Relaxed surfaces of LaZrN2 (R-3m)

Miller indices refer to the conventional cell with roughly a = 3.5 Å, c = 16.9 Å. A slab's termination, or an adsorbate's site, needn't be the most stable one. Unless it was free, the lattice is the bulk crystal's, which may come from another functional.

A (10-17) slab (14 La, 28 N and 14 Zr atoms), relaxed in r2SCAN:
56
Lattice="6.7716 0 0 -1.6929 9.0288 0 0 0 29.0331" pbc="T T F"
La 5.075 8.471 7.77
N -0.119 7.065 8.577
N 3.507 7.071 8.586
Zr 1.689 5.749 8.975
Zr 5.081 5.552 9.115
N 3.34 4.156 9.196
N 0.056 4.183 9.272
La 1.703 2.292 9.582
La 5.05 2.197 9.681
N 0 0.3 10.159
N 3.389 0.405 10.42
Zr 0.028 7.947 10.678
Zr 3.372 7.92 10.692
N 1.697 6.374 10.945
N 5.074 6.328 11.046
La 3.37 4.43 11.738
La 0.013 4.444 11.756
N 1.68 2.568 12.252
N 5.089 2.57 12.256
Zr 0.006 1.076 12.588
Zr 3.378 1.053 12.584
N -0.009 8.568 12.829
N 3.399 8.565 12.838
La 1.698 6.676 13.586
La 5.074 6.685 13.591
N 0.001 4.805 14.312
N 3.385 4.788 14.304
Zr 1.699 3.26 14.525
Zr 5.072 3.264 14.508
N -0.001 1.72 14.722
N 3.387 1.737 14.729
La 0.004 8.869 15.442
La 3.381 8.878 15.447
N 1.68 6.988 16.195
N 5.088 6.986 16.204
Zr -0.006 5.449 16.445
Zr 3.394 5.472 16.449
N 1.683 3.955 16.777
N 5.091 3.957 16.781
La -0.013 2.08 17.277
La 3.401 2.095 17.295
N 1.697 0.196 17.987
N 5.075 0.151 18.088
Zr 1.706 7.633 18.341
Zr 5.051 7.606 18.355
N 3.383 6.12 18.613
N 0 6.225 18.874
La 1.722 4.328 19.352
La 5.068 4.233 19.451
N -0.056 2.342 19.762
N 3.431 2.369 19.837
Zr 1.691 0.973 19.918
Zr 5.082 0.776 20.058
N 1.571 8.483 20.447
N -1.574 8.488 20.456
La 0.003 7.083 21.263

A (0001) slab (6 La, 12 N and 6 Zr atoms), relaxed in r2SCAN:
24
Lattice="3.3858 0 0 0 5.8644 0 0 0 33.3142" pbc="T T F"
La 0 0.205 8.108
N 1.693 5.029 9.452
N 0 1.837 9.648
Zr 0 3.86 10.678
Zr 1.693 1.003 10.867
N 1.693 2.961 11.894
N 0 5.799 11.973
La 0 1.959 13.73
La 1.693 4.87 13.686
N 1.693 0.98 15.452
N 0 3.911 15.455
Zr 0 0 16.657
Zr 1.693 2.932 16.657
N 0 1.954 17.859
N 1.693 4.885 17.862
La 1.693 0.994 19.628
La 0 3.905 19.585
N 0 0.066 21.341
N 1.693 2.903 21.421
Zr 1.693 4.861 22.447
Zr 0 2.004 22.636
N 0 4.027 23.666
N 1.693 0.836 23.862
La 0 5.66 25.206
